Relaxed surfaces of TbScSe2 (R-3m)

Miller indices refer to the conventional cell with roughly a = 4.0 Å, c = 39.0 Å. A slab's termination, or an adsorbate's site, needn't be the most stable one. Unless it was free, the lattice is the bulk crystal's, which may come from another functional.

A (01-18) slab (8 Sc, 16 Se and 8 Tb atoms), relaxed in r2SCAN with the first 16 atoms held:
32
Lattice="3.9584 0 0 0 15.9507 0 0 0 24.0421" pbc="T T F"
Sc 0 3.959 10.535
Se 1.979 5.901 10.499
Se 1.979 2.081 10.616
Tb 0 8.017 10.585
Se 1.979 10.057 10.616
Tb 0 12.096 10.648
Sc 0 0.204 10.698
Se 1.979 14.212 10.734
Sc 1.979 1.995 13.345
Se 0 3.937 13.308
Se 0 0.117 13.426
Tb 1.979 6.053 13.394
Se 0 8.092 13.426
Tb 1.979 10.132 13.458
Se 0 12.247 13.543
Sc 1.979 14.19 13.507
Se 0 7.875 7.549
Se 0 12.061 7.593
Se 0 4.037 7.652
Se 0 0.237 7.753
Sc 1.979 5.952 7.947
Tb 1.979 9.983 7.908
Tb 1.979 14.098 8.021
Sc 1.979 2.164 8.062
Sc 0 0.035 15.98
Tb 0 4.051 16.022
Tb 0 8.166 16.134
Sc 0 12.197 16.095
Se 1.979 1.961 16.289
Se 1.979 6.087 16.449
Se 1.979 14.111 16.39
Se 1.979 10.274 16.493

A (0 1 -1 11) slab (10 Sc, 20 Se and 10 Tb atoms), relaxed in r2SCAN with the first 14 atoms held:
40
Lattice="3.9584 0 0 1.9792 18.1343 0 0 0 27.3874" pbc="T T F"
Sc 3.958 7.371 11.607
Se 1.979 9.295 11.872
Tb 3.958 11.372 12.284
Se 1.979 13.382 12.632
Tb 3.958 15.392 12.979
Se 1.979 17.469 13.391
Sc 1.979 1.259 13.657
Se 3.958 3.127 13.867
Sc 1.979 4.995 14.078
Se 3.958 6.919 14.343
Tb 1.979 8.996 14.755
Se 3.958 11.006 15.103
Tb 1.979 13.016 15.45
Se 3.958 15.093 15.862
Se 3.957 0.312 7.678
Tb 1.978 2.168 8.227
Se 3.957 4.273 8.224
Se 3.958 7.934 8.792
Sc 1.978 6.022 8.954
Se 3.957 11.682 9.242
Sc 1.978 9.767 9.368
Tb 1.978 13.664 9.932
Se 3.957 15.729 10.032
Tb 1.978 17.765 10.409
Se 1.978 1.717 10.954
Sc 3.958 3.696 11.012
Se 1.979 5.499 11.48
Sc 1.979 16.968 16.216
Se 1.98 0.765 16.259
Se 1.98 4.539 16.699
Sc 3.958 2.642 16.79
Tb 3.959 6.543 17.338
Se 1.98 8.623 17.738
Tb 3.959 10.709 17.799
Sc 3.959 14.659 18.377
Se 1.98 12.712 18.483
Sc 1.981 0.287 18.808
Se 1.98 16.48 19.002
Tb 1.981 4.097 19.411
Se 3.96 2.036 19.548

A (01-15) slab (16 Sc, 32 Se and 16 Tb atoms), relaxed in r2SCAN with the first 22 atoms held:
64
Lattice="3.9584 0 0 0 28.5308 0 0 0 27.9444" pbc="T T F"
Sc 1.979 6.898 11.952
Sc 0 21.164 11.952
Se 0 5.073 12.402
Se 1.979 19.339 12.402
Sc 1.979 3.248 12.851
Sc 0 17.514 12.851
Se 0 1.351 13.269
Se 1.979 15.616 13.269
Tb 0 13.525 13.602
Tb 1.979 27.791 13.602
Se 1.979 11.519 13.972
Se 0 25.785 13.972
Tb 0 9.514 14.343
Tb 1.979 23.779 14.343
Se 1.979 7.422 14.676
Se 0 21.688 14.676
Sc 0 5.525 15.093
Sc 1.979 19.791 15.093
Se 1.979 3.7 15.543
Se 0 17.966 15.543
Sc 0 1.875 15.992
Sc 1.979 16.141 15.992
Se 0 28.331 7.597
Se 1.979 10.053 8.192
Se 0 24.308 8.213
Tb 1.979 26.457 8.186
Tb 0 12.135 8.271
Se 1.979 6.426 9.134
Sc 0 8.377 9.092
Se 0 20.674 9.135
Sc 1.979 22.62 9.104
Sc 0 4.682 9.878
Sc 1.979 18.926 9.88
Se 1.979 2.764 10.016
Se 0 17.007 9.98
Tb 0 0.677 10.255
Tb 1.979 14.937 10.355
Se 1.979 27.186 10.842
Se 0 12.957 10.888
Tb 1.979 10.888 11.057
Tb 0 25.081 11.093
Se 0 8.823 11.638
Se 1.979 23.062 11.639
Se 0 14.242 16.305
Se 1.979 28.482 16.307
Tb 1.979 12.223 16.851
Tb 0 26.416 16.887
Se 0 10.118 17.102
Se 1.979 24.347 17.057
Tb 0 22.368 17.589
Tb 1.979 8.097 17.689
Se 0 6.01 17.928
Se 1.979 20.298 17.964
Sc 1.979 4.092 18.066
Sc 0 18.379 18.065
Se 0 2.347 18.81
Sc 0 14.684 18.841
Se 1.979 16.63 18.809
Sc 1.979 0.397 18.852
Se 1.979 12.996 19.732
Tb 1.979 25.169 19.674
Tb 0 10.847 19.759
Se 0 27.251 19.752
Se 1.979 8.973 20.347
